Relaxed structures: Pnma Sb2Se3(101) on P-3m1 SrZn2As2(10-11)

2 cells of Sb2Se3(101) on 4 of SrZn2As2(10-11), with [010] along [2-1-1-3]; the film is strained by +4.9% and −2.6% in the plane and −1.4% along its normal. The learned potential PET-MAD placed the film on the substrate, for up to three pairs of terminations. DFT then relaxed up to 6 Å on each side of the interface, with the rest of the substrate held and the rest of the film rigid, and the same atoms of each slab alone.

The interface (56 As, 48 Sb, 72 Se, 28 Sr and 56 Zn atoms), relaxed in r2SCAN+rVV10:
260
Lattice="2.1011 8.1093 0 -14.7078 8.1093 0 0 0 60.48" pbc="T T F"
Zn -4.205 2.88 6.613
Zn -0.003 2.88 6.613
Zn -10.509 10.989 6.613
Zn -6.307 10.989 6.613
As -6.308 4.111 6.767
As -2.105 4.111 6.767
As -12.611 12.22 6.767
As -8.409 12.22 6.767
Sr -8.413 6.382 6.95
Sr -4.211 6.382 6.95
Sr -0.009 6.382 6.95
Sr -10.514 14.491 6.95
As -0.008 0.538 7.149
As -10.514 8.648 7.149
As -6.312 8.648 7.149
As -2.109 8.648 7.149
Zn -2.107 1.651 8.071
Zn -12.613 9.76 8.071
Zn -8.41 9.76 8.071
Zn -4.208 9.76 8.071
Zn -6.302 4.517 9.286
Zn -2.1 4.517 9.286
Zn -12.605 12.626 9.286
Zn -8.403 12.626 9.286
As -8.407 5.735 10.024
As -4.205 5.735 10.024
As -0.003 5.735 10.024
As -10.508 13.845 10.024
Sr -10.511 8.035 10.256
Sr -6.309 8.035 10.256
Sr -2.107 8.035 10.256
Sr -12.612 16.145 10.256
As -2.104 2.232 10.491
As -12.61 10.341 10.491
As -8.408 10.341 10.491
As -4.206 10.341 10.491
Zn -4.202 3.435 11.206
Zn 0 3.435 11.206
Zn -10.506 11.545 11.206
Zn -6.303 11.545 11.206
Zn -8.405 6.194 12.536
Zn -4.202 6.194 12.536
Zn 0 6.194 12.536
Zn -10.506 14.303 12.536
As -10.506 7.382 13.296
As -6.303 7.382 13.296
As -2.101 7.382 13.296
As -12.607 15.491 13.296
Sr -2.101 1.576 13.497
Sr -12.607 9.686 13.497
Sr -8.405 9.686 13.497
Sr -4.202 9.686 13.497
As -4.202 3.881 13.697
As 0 3.88 13.697
As -10.506 11.99 13.697
As -6.303 11.99 13.697
Zn -6.303 5.069 14.458
Zn -2.101 5.069 14.458
Zn -12.607 13.178 14.458
Zn -8.404 13.178 14.458
Zn -10.506 7.827 15.788
Zn -6.303 7.827 15.788
Zn -2.101 7.827 15.788
Zn -12.607 15.936 15.788
As -12.607 9.015 16.549
As -8.405 9.015 16.549
As -4.202 9.015 16.549
As 0 9.015 16.549
Sr -4.202 3.21 16.749
Sr 0 3.21 16.749
Sr -10.506 11.319 16.749
Sr -6.303 11.319 16.749
As -6.303 5.514 16.949
As -2.101 5.514 16.949
As -12.607 13.623 16.949
As -8.405 13.623 16.949
Zn -8.405 6.702 17.71
Zn -4.202 6.702 17.71
Zn 0 6.702 17.71
Zn -10.506 14.811 17.71
Zn -2.101 1.351 19.04
Zn -12.607 9.46 19.04
Zn -8.405 9.46 19.04
Zn -4.202 9.46 19.04
As -4.202 2.539 19.801
As 0 2.539 19.801
As -10.506 10.648 19.801
As -6.303 10.648 19.801
Sr -6.303 4.843 20.001
Sr -2.101 4.843 20.001
Sr -12.607 12.952 20.001
Sr -8.405 12.952 20.001
As -12.607 7.147 20.202
As -8.405 7.147 20.202
As -4.202 7.147 20.202
As 0 7.147 20.202
Zn 0 0.226 20.962
Zn -10.506 8.335 20.962
Zn -6.303 8.335 20.962
Zn -2.101 8.335 20.962
Zn -4.202 2.984 22.292
Zn 0 2.984 22.292
Zn -10.506 11.093 22.292
Zn -6.303 11.093 22.292
As -2.115 4.189 23.021
As -12.606 12.309 22.972
As -8.398 12.282 23.026
As -6.302 4.157 23.078
Sr -10.516 14.615 23.222
Sr -8.401 6.483 23.276
Sr -4.194 6.488 23.284
Sr 0.002 6.492 23.275
As -0.008 0.669 23.448
As -10.486 8.79 23.437
As -6.291 8.789 23.489
As -2.108 8.781 23.472
Zn -12.619 9.973 24.114
Zn -2.102 1.855 24.185
Zn -8.393 9.991 24.24
Zn -4.181 9.968 24.248
Zn -12.614 12.833 25.424
Zn -2.098 4.691 25.494
Zn -6.293 4.752 25.541
Zn -8.422 12.856 25.471
As -10.51 14.005 26.217
As -0.003 5.84 26.319
As -8.413 5.865 26.403
As -4.223 5.877 26.399
Sr -10.519 8.163 26.529
As -12.601 10.46 26.525
As -2.098 2.267 26.625
Sr -6.316 8.162 26.592
Sr -2.076 8.108 26.68
As -8.414 10.411 26.739
Sr -14.654 8.127 26.793
As -4.187 10.425 26.829
Zn -6.321 11.626 26.924
Zn -0.001 3.517 27.03
Zn -10.532 11.693 27.009
Zn -4.117 3.549 27.198
Se -12.187 8.126 29.121
Se -10.615 12.065 29.492
Se -0.107 2.945 29.639
Se 0.892 6.934 29.603
Se -3.714 3.799 29.772
Se -2.613 7.9 29.845
Sb -4.769 6.245 30.021
Sb -3.855 10.312 30.14
Sb -12.397 10.378 30.624
Sb -11.365 14.427 30.621
Se -7.566 4.807 31.171
Se -6.503 8.912 31.157
Sb 0.413 8.951 31.345
Sb -0.674 4.94 31.396
Sb -9.064 7.342 31.929
Sb -7.942 11.39 31.864
Se -14.072 8.643 32.498
Se -13.046 12.713 32.5
Se -4.339 6.138 32.653
Se -10.145 9.804 32.74
Se -9.102 13.883 32.732
Se -3.257 10.199 32.776
Se -0.648 7.391 33.439
Se -1.705 3.325 33.45
Sb -5.471 8.621 33.541
Sb -6.547 4.539 33.556
Se -7.98 7.09 34.248
Se -6.915 11.14 34.242
Sb 0.654 2.769 34.44
Sb 1.704 6.824 34.44
Sb -9.812 9.733 35.422
Sb -8.761 13.787 35.422
Se -12.001 8.129 35.546
Se -10.951 12.184 35.546
Sb -2.055 5.548 35.849
Sb -1.004 9.603 35.849
Se -0.538 0.847 36.216
Se 0.512 4.902 36.216
Se -5.035 6.335 36.511
Se -3.984 10.39 36.511
Se -2.62 3.54 37.578
Se -1.57 7.595 37.578
Se -8.165 4.98 37.871
Se -7.115 9.035 37.871
Sb -5.599 4.329 38.241
Sb -4.548 8.383 38.241
Se -10.36 9.863 38.553
Se -9.309 13.918 38.553
Sb -12.549 8.262 38.675
Sb -11.498 12.316 38.675
Sb -8.294 7.125 39.649
Sb -7.243 11.179 39.649
Se 0.505 2.736 39.665
Se 1.556 6.791 39.665
Sb -2.042 1.217 40.261
Sb -0.991 5.271 40.261
Se -5.94 6.559 40.566
Se -4.889 10.613 40.566
Se -3.195 3.692 41.017
Se -2.144 7.747 41.017
Se -12.095 8.153 41.312
Se -11.045 12.207 41.312
Se -9.344 5.285 41.753
Se -8.293 9.34 41.753
Sb -13.248 10.643 42.069
Sb -12.197 14.698 42.069
Se -1.086 1.002 42.662
Sb -6.987 4.735 42.672
Se -0.035 5.057 42.662
Sb -5.937 8.79 42.672
Sb -2.745 3.589 43.654
Sb -1.694 7.644 43.654
Se -3.884 6.041 43.779
Se -2.833 10.095 43.779
Sb -9.696 7.514 44.082
Sb -8.645 11.569 44.082
Se -7.129 6.868 44.448
Se -6.078 10.922 44.448
Se -12.676 8.301 44.743
Se -11.625 12.356 44.743
Se -9.211 9.561 45.81
Se -8.16 13.616 45.81
Se -0.048 2.892 46.103
Se 1.003 6.946 46.103
Sb -12.189 10.35 46.474
Sb -11.139 14.404 46.474
Se -3.293 3.72 46.785
Se -2.243 7.774 46.785
Sb -4.431 6.173 46.907
Sb -3.381 10.228 46.907
Sb -1.227 0.981 47.881
Se -7.136 4.702 47.897
Sb -0.176 5.036 47.881
Se -6.085 8.757 47.897
Sb -8.604 7.235 48.508
Sb -7.553 11.289 48.508
Se -13.553 8.515 48.742
Se -12.502 12.57 48.742
Se -9.797 9.719 49.271
Se -8.747 13.774 49.271
Se -3.961 6.047 49.556
Se -2.911 10.101 49.556
Se -1.194 3.184 49.895
Se -0.143 7.239 49.895
Sb -6.16 4.454 50.277
Sb -5.109 8.508 50.277
Se -7.636 6.998 50.881
Sb -13.594 10.715 50.897
Se -6.586 11.053 50.881
Sb -12.544 14.769 50.897
Sb -9.389 9.61 51.851
Sb -8.339 13.665 51.851
Sb -1.598 5.436 52.247
Sb -0.547 9.491 52.247
Se -11.489 7.994 52.292
Se -10.438 12.048 52.292
Se -0.119 0.746 52.657
Se 0.931 4.801 52.657
Se -2.593 3.542 53.837
Se -1.543 7.597 53.837

The strained slab of Pnma Sb2Se3(101) alone (48 Sb and 72 Se atoms), relaxed in r2SCAN+rVV10:
120
Lattice="2.1011 8.1093 0 -14.7078 8.1093 0 0 0 38.4" pbc="T T F"
Se -12.683 8.301 6.507
Se -11.633 12.355 6.507
Se -0.437 2.982 7.686
Se 0.614 7.037 7.686
Se -3.823 3.858 8.06
Se -2.773 7.912 8.06
Sb -12.624 10.457 8.107
Sb -11.574 14.512 8.107
Sb -4.881 6.296 8.485
Sb -3.83 10.351 8.485
Sb -1.692 1.13 9.442
Sb -0.642 5.185 9.442
Se -7.668 4.853 9.47
Se -6.618 8.908 9.47
Sb -9.146 7.398 10.089
Sb -8.096 11.453 10.089
Se -14.102 8.664 10.467
Se -13.052 12.718 10.467
Se -10.307 9.861 10.816
Se -9.257 13.915 10.816
Se -4.442 6.184 11.055
Se -3.391 10.238 11.055
Se -1.745 3.335 11.577
Se -0.695 7.39 11.577
Sb -6.687 4.619 11.842
Sb -5.636 8.674 11.842
Sb 0.626 2.779 12.477
Sb 1.677 6.834 12.477
Se -8.142 7.136 12.455
Se -7.092 11.191 12.455
Sb -9.839 9.743 13.459
Sb -8.789 13.798 13.459
Se -12.029 8.139 13.584
Se -10.979 12.194 13.584
Sb -2.082 5.558 13.886
Sb -1.032 9.613 13.886
Se -0.566 0.857 14.253
Se 0.484 4.912 14.253
Se -5.062 6.345 14.548
Se -4.012 10.4 14.548
Se -2.648 3.551 15.615
Se -1.597 7.605 15.615
Se -8.193 4.991 15.908
Se -7.143 9.045 15.908
Sb -5.626 4.339 16.278
Sb -4.576 8.394 16.278
Se -10.388 9.873 16.59
Se -9.337 13.928 16.59
Sb -12.577 8.272 16.712
Sb -11.526 12.326 16.712
Se 0.477 2.746 17.702
Se 1.528 6.801 17.702
Sb -8.321 7.135 17.686
Sb -7.271 11.189 17.686
Sb -2.07 1.227 18.298
Sb -1.019 5.281 18.298
Se -5.968 6.569 18.603
Se -4.917 10.624 18.603
Se -3.223 3.702 19.054
Se -2.172 7.757 19.054
Se -12.123 8.163 19.349
Se -11.073 12.217 19.349
Se -9.371 5.296 19.79
Se -8.321 9.35 19.79
Sb -13.275 10.653 20.106
Sb -12.225 14.708 20.106
Se -1.113 1.012 20.7
Sb -7.015 4.745 20.709
Se -0.063 5.067 20.7
Sb -5.965 8.8 20.709
Sb -2.773 3.6 21.691
Sb -1.722 7.654 21.691
Se -3.912 6.051 21.816
Se -2.861 10.105 21.816
Sb -9.723 7.524 22.119
Sb -8.673 11.579 22.119
Se -7.157 6.878 22.485
Se -6.106 10.933 22.485
Se -12.703 8.311 22.78
Se -11.653 12.366 22.78
Se -9.238 9.571 23.847
Se -8.188 13.626 23.847
Se -0.076 2.902 24.14
Se 0.975 6.957 24.14
Sb -12.217 10.36 24.511
Sb -11.166 14.414 24.511
Se -3.321 3.73 24.822
Se -2.27 7.784 24.822
Sb -4.459 6.183 24.945
Sb -3.409 10.238 24.945
Sb -1.254 0.991 25.919
Se -7.163 4.712 25.934
Sb -0.204 5.046 25.919
Se -6.113 8.767 25.934
Sb -8.631 7.245 26.545
Sb -7.581 11.299 26.545
Se -13.58 8.525 26.779
Se -12.53 12.58 26.779
Se -9.825 9.729 27.308
Se -8.775 13.784 27.308
Se -3.989 6.057 27.593
Se -2.939 10.111 27.593
Se -1.221 3.194 27.932
Se -0.171 7.249 27.932
Sb -6.188 4.464 28.314
Sb -5.137 8.518 28.314
Se -7.664 7.008 28.918
Sb -13.622 10.725 28.934
Se -6.614 11.063 28.918
Sb -12.571 14.779 28.934
Sb -9.417 9.62 29.888
Sb -8.366 13.675 29.888
Sb -1.625 5.446 30.284
Se -11.516 8.004 30.329
Sb -0.575 9.501 30.284
Se -10.466 12.058 30.329
Se -0.147 0.756 30.694
Se 0.904 4.811 30.694
Se -2.621 3.552 31.875
Se -1.571 7.607 31.875
